Relaxed structures: Fm-3m NiSi2(111) on P-4m2 AlInP2(112) [zincblende (110)]

11 cells of NiSi2(111) on 3 of AlInP2(112), with [2-31] along [20-1]; the film is strained by +2.6% and −3.5% in the plane and +0.6% along its normal. The learned potential PET-MAD placed the film on the substrate, for up to three pairs of terminations. DFT then relaxed up to 6 Å on each side of the interface, with the rest of the substrate held and the rest of the film rigid, and the same atoms of each slab alone.

The interface (27 Al, 27 In, 44 Ni, 54 P and 88 Si atoms), relaxed in r2SCAN+rVV10:
240
Lattice="5.6563 8.0216 0 -11.3126 8.0216 0 0 0 43.2" pbc="T T F"
P -7.132 5.844 6.952
P -1.476 5.844 6.952
P -7.132 13.866 6.952
P -1.676 2.04 7.115
P -7.332 10.062 7.115
P -1.676 10.062 7.115
In -6.048 7.989 7.631
In -0.392 7.989 7.631
In 5.264 7.989 7.631
Al -0.423 3.911 7.678
Al -6.079 11.933 7.678
Al -0.423 11.933 7.678
In -2.831 5.938 9.128
In 2.826 5.938 9.128
In -2.831 13.959 9.128
P -4.262 3.85 9.154
P 1.394 3.851 9.154
Al -8.498 9.967 9.176
Al -2.841 9.967 9.176
Al 2.815 9.967 9.176
P -4.262 11.872 9.154
P -9.89 8.043 9.346
P -4.234 8.043 9.346
P 1.422 8.043 9.346
P -1.431 1.855 11.129
P -7.088 9.877 11.129
P -1.431 9.877 11.129
In -0.025 3.963 11.271
P -7.113 6.053 11.299
P -1.456 6.053 11.299
P 4.2 6.053 11.299
Al -5.672 7.956 11.262
Al -0.015 7.956 11.262
In -5.681 11.985 11.271
In -0.025 11.985 11.271
Al -5.671 15.978 11.262
Al -2.828 5.96 13.243
Al 2.828 5.96 13.243
P -9.899 7.875 13.153
P -4.242 7.875 13.153
P 1.414 7.875 13.153
In -8.485 9.971 13.243
In -2.828 9.971 13.243
In 2.828 9.971 13.243
Al -2.828 13.982 13.243
P -4.242 4.045 13.333
P 1.414 4.045 13.333
P -4.242 12.067 13.333
Al 0 3.966 15.248
P -7.07 5.881 15.158
P -1.414 5.881 15.158
In -5.656 7.977 15.248
In 0 7.977 15.248
Al -5.656 11.988 15.248
Al 0 11.988 15.248
P -7.07 13.903 15.158
In -5.656 15.999 15.248
P -1.414 2.051 15.338
P -7.07 10.073 15.338
P -1.414 10.073 15.338
P -4.242 3.887 17.164
P 1.414 3.887 17.164
P -4.242 11.908 17.164
In -2.828 5.983 17.254
In 2.828 5.983 17.254
P -9.899 8.079 17.344
P -4.242 8.079 17.344
P 1.414 8.079 17.344
Al -8.485 9.993 17.254
Al -2.828 9.994 17.254
Al 2.828 9.993 17.254
In -2.828 14.004 17.254
P -1.461 1.838 19.182
Al -0.044 7.977 19.203
P -7.085 9.935 19.204
P -1.425 9.915 19.172
In -0.036 12.008 19.236
Al -5.687 15.982 19.246
In -0.008 3.907 19.255
P -1.371 6.032 19.29
Al -5.641 8.042 19.27
In -5.612 11.999 19.3
P 4.217 6.032 19.393
P -7.048 6.115 19.357
Al -2.854 5.972 21.11
P 1.304 7.776 21.125
P -9.909 7.905 21.139
P -4.106 7.983 21.092
In 2.65 9.91 21.201
P -4.226 4.096 21.274
Al 2.714 5.889 21.264
Al -8.44 6.072 21.287
In -8.51 9.998 21.318
P 1.288 3.994 21.429
In -2.723 10.108 21.356
P -4.168 12.171 21.401
P -6.875 6.123 23.141
Al -0.321 3.821 23.219
P -1.807 5.665 23.182
In -0.178 7.75 23.16
P -6.839 10.102 23.24
P -0.915 10.227 23.192
P -7.216 13.814 23.202
In -5.699 15.87 23.197
P -1.622 1.809 23.277
Al -5.381 4.304 23.344
In -5.223 8.134 23.348
Al -5.571 12.104 23.342
Si -2.946 5.104 25.208
Si 3.575 5.807 25.438
Si -6.862 6.427 25.39
Si -3.627 8.645 25.432
Si 3.145 9.49 25.393
Si -0.655 10.75 25.376
Si -4.189 12.297 25.425
Si 0.549 3.623 25.494
Si -10.292 7.939 25.525
Si -7.288 10.122 25.458
Si 0.091 7.285 25.621
Ni -5.258 4.749 25.948
Ni -5.897 8.363 26.242
Ni -1.706 3.436 26.308
Ni 1.42 5.576 26.321
Ni -2.211 7.029 26.308
Ni 4.437 7.745 26.344
Ni 0.927 9.284 26.299
Ni -9.442 9.907 26.302
Ni -2.807 10.614 26.287
Ni -6.394 12.073 26.293
Ni -3.308 14.222 26.315
Si -0.33 1.712 26.922
Si -3.846 3.201 26.949
Si -4.41 6.729 26.862
Si -8.074 8.195 26.917
Si -4.988 10.373 26.904
Si -8.558 11.886 26.926
Si -1.835 12.564 26.869
Si -5.491 14.047 26.942
Si -0.785 5.359 26.955
Si 2.278 7.568 26.962
Si -1.303 8.983 26.975
Si -5.253 4.814 28.355
Si -1.685 3.406 28.536
Si -2.187 7.03 28.544
Si -5.804 8.449 28.502
Si 0.927 9.259 28.533
Si -9.396 9.946 28.543
Si -2.717 10.658 28.529
Si -6.311 12.117 28.538
Si -3.229 14.297 28.549
Si 1.428 5.587 28.559
Si 4.491 7.763 28.562
Ni -0.284 1.716 29.318
Ni -3.879 3.198 29.344
Ni -0.773 5.363 29.325
Ni -4.394 6.774 29.273
Ni 2.287 7.557 29.343
Ni -8.001 8.255 29.311
Ni -1.285 9.002 29.321
Ni -4.911 10.428 29.304
Ni -8.507 11.911 29.323
Ni -1.771 12.627 29.263
Ni -5.422 14.084 29.332
Si 0.616 3.68 30.08
Si -2.973 5.145 30.095
Si 3.694 5.862 30.082
Si -6.581 6.579 30.072
Si 0.106 7.332 30.087
Si -10.193 8.046 30.071
Si -3.501 8.755 30.062
Si 3.178 9.529 30.079
Si -7.103 10.225 30.073
Si -0.399 10.975 30.089
Si -3.995 12.403 30.06
Si -0.235 1.735 31.63
Si -3.834 3.194 31.63
Si -0.749 5.381 31.63
Si -4.349 6.84 31.63
Si 2.336 7.569 31.63
Si -7.948 8.298 31.63
Si -1.263 9.027 31.63
Si -4.863 10.486 31.63
Si -8.462 11.944 31.63
Si -1.778 12.674 31.63
Si -5.377 14.132 31.63
Ni 0.656 3.701 32.396
Ni -2.943 5.16 32.396
Ni 3.742 5.889 32.396
Ni -6.543 6.618 32.396
Ni 0.142 7.347 32.396
Ni -10.142 8.077 32.396
Ni -3.457 8.806 32.396
Ni 3.227 9.535 32.396
Ni -7.057 10.264 32.396
Ni -0.372 10.994 32.396
Ni -3.972 12.452 32.396
Si -1.542 3.478 33.204
Si -5.141 4.936 33.204
Si 1.544 5.665 33.204
Si -8.741 6.394 33.204
Si -2.056 7.124 33.204
Si 4.629 7.853 33.204
Si -5.655 8.582 33.204
Si 1.029 9.311 33.204
Si -9.255 10.041 33.204
Si -2.57 10.77 33.204
Si -6.17 12.228 33.204
Si 0.636 3.693 34.757
Si -2.964 5.151 34.757
Si 3.721 5.881 34.757
Si -6.563 6.61 34.757
Si 0.122 7.339 34.757
Si -10.162 8.068 34.757
Si -3.478 8.797 34.757
Si 3.207 9.527 34.757
Si -7.077 10.256 34.757
Si -0.393 10.985 34.757
Si -3.992 12.444 34.757
Ni -1.558 3.471 35.493
Ni -5.157 4.93 35.493
Ni 1.528 5.659 35.493
Ni -8.757 6.388 35.493
Ni -2.072 7.117 35.493
Ni 4.613 7.847 35.493
Ni -5.671 8.576 35.493
Ni 1.013 9.305 35.493
Ni -9.271 10.034 35.493
Ni -2.586 10.764 35.493
Ni -6.186 12.222 35.493
Si -0.151 1.789 36.263
Si -3.75 3.248 36.263
Si -0.665 5.435 36.263
Si -4.264 6.894 36.263
Si 2.42 7.623 36.263
Si -7.864 8.352 36.263
Si -1.179 9.082 36.263
Si -4.779 10.54 36.263
Si -8.378 11.998 36.263
Si -1.694 12.728 36.263
Si -5.293 14.186 36.263

The strained slab of Fm-3m NiSi2(111) alone (44 Ni and 88 Si atoms), relaxed in r2SCAN+rVV10:
132
Lattice="5.6563 8.0216 0 -11.3126 8.0216 0 0 0 24" pbc="T T F"
Si 0.448 3.559 6.642
Si -3.151 5.017 6.642
Si 3.534 5.746 6.642
Si -6.751 6.476 6.642
Si -0.066 7.205 6.642
Si -10.35 7.934 6.642
Si -3.666 8.663 6.642
Si 3.019 9.393 6.642
Si -7.265 10.122 6.642
Si -0.58 10.851 6.642
Si -4.18 12.31 6.642
Ni -1.754 3.329 7.361
Ni -5.354 4.787 7.361
Ni 1.331 5.516 7.361
Ni -2.268 6.975 7.361
Ni 4.417 7.704 7.361
Ni -5.868 8.433 7.361
Ni 0.817 9.163 7.361
Ni -9.467 9.892 7.361
Ni -2.782 10.621 7.361
Ni -6.382 12.08 7.361
Ni -3.297 14.267 7.361
Si -0.353 1.649 8.087
Si -3.953 3.107 8.087
Si -0.867 5.295 8.087
Si -4.467 6.754 8.087
Si 2.218 7.483 8.087
Si -8.066 8.212 8.087
Si -1.381 8.941 8.087
Si -4.981 10.4 8.087
Si -8.58 11.858 8.087
Si -1.896 12.588 8.087
Si -5.495 14.046 8.087
Si -1.741 3.336 9.646
Si -5.34 4.794 9.646
Si 1.345 5.524 9.646
Si -2.255 6.982 9.646
Si 4.43 7.711 9.646
Si -5.854 8.441 9.646
Si 0.83 9.17 9.646
Si -9.454 9.899 9.646
Si -2.769 10.628 9.646
Si -6.368 12.087 9.646
Si -3.283 14.274 9.646
Ni -0.34 1.656 10.438
Ni -3.94 3.115 10.438
Ni -0.855 5.302 10.438
Ni -4.454 6.761 10.438
Ni 2.231 7.49 10.438
Ni -8.053 8.219 10.438
Ni -1.369 8.948 10.438
Ni -4.968 10.407 10.438
Ni -8.568 11.865 10.438
Ni -1.883 12.595 10.438
Ni -5.482 14.053 10.438
Si 0.548 3.626 11.23
Si -3.051 5.085 11.23
Si 3.634 5.814 11.23
Si -6.651 6.543 11.23
Si 0.034 7.272 11.23
Si -10.25 8.002 11.23
Si -3.565 8.731 11.23
Si 3.119 9.46 11.23
Si -7.165 10.189 11.23
Si -0.48 10.919 11.23
Si -4.08 12.377 11.23
Si -0.313 1.673 12.771
Si -3.912 3.132 12.771
Si -0.827 5.32 12.771
Si -4.426 6.778 12.771
Si 2.258 7.507 12.771
Si -8.026 8.237 12.771
Si -1.341 8.966 12.771
Si -4.941 10.424 12.771
Si -8.54 11.883 12.771
Si -1.855 12.612 12.771
Si -5.455 14.07 12.771
Ni 0.579 3.64 13.537
Ni -3.021 5.098 13.537
Ni 3.664 5.827 13.537
Ni -6.62 6.556 13.537
Ni 0.064 7.286 13.537
Ni -10.22 8.015 13.537
Ni -3.535 8.744 13.537
Ni 3.15 9.473 13.537
Ni -7.134 10.203 13.537
Ni -0.45 10.932 13.537
Ni -4.049 12.39 13.537
Si -1.619 3.416 14.346
Si -5.219 4.874 14.346
Si 1.466 5.604 14.346
Si -8.818 6.333 14.346
Si -2.134 7.062 14.346
Si 4.551 7.791 14.346
Si -5.733 8.521 14.346
Si 0.952 9.25 14.346
Si -9.332 9.979 14.346
Si -2.648 10.708 14.346
Si -6.247 12.167 14.346
Si 0.558 3.631 15.898
Si -3.041 5.09 15.898
Si 3.644 5.819 15.898
Si -6.641 6.548 15.898
Si 0.044 7.277 15.898
Si -10.24 8.006 15.898
Si -3.556 8.736 15.898
Si 3.129 9.465 15.898
Si -7.155 10.194 15.898
Si -0.47 10.924 15.898
Si -4.07 12.382 15.898
Ni -1.635 3.41 16.634
Ni -5.235 4.868 16.634
Ni 1.45 5.597 16.634
Ni -8.834 6.327 16.634
Ni -2.15 7.056 16.634
Ni 4.535 7.785 16.634
Ni -5.749 8.514 16.634
Ni 0.936 9.244 16.634
Ni -9.348 9.973 16.634
Ni -2.664 10.702 16.634
Ni -6.263 12.161 16.634
Si -0.229 1.727 17.404
Si -3.828 3.186 17.404
Si -0.743 5.374 17.404
Si -4.342 6.832 17.404
Si 2.342 7.561 17.404
Si -7.942 8.29 17.404
Si -1.257 9.02 17.404
Si -4.856 10.478 17.404
Si -8.456 11.937 17.404
Si -1.771 12.666 17.404
Si -5.371 14.124 17.404
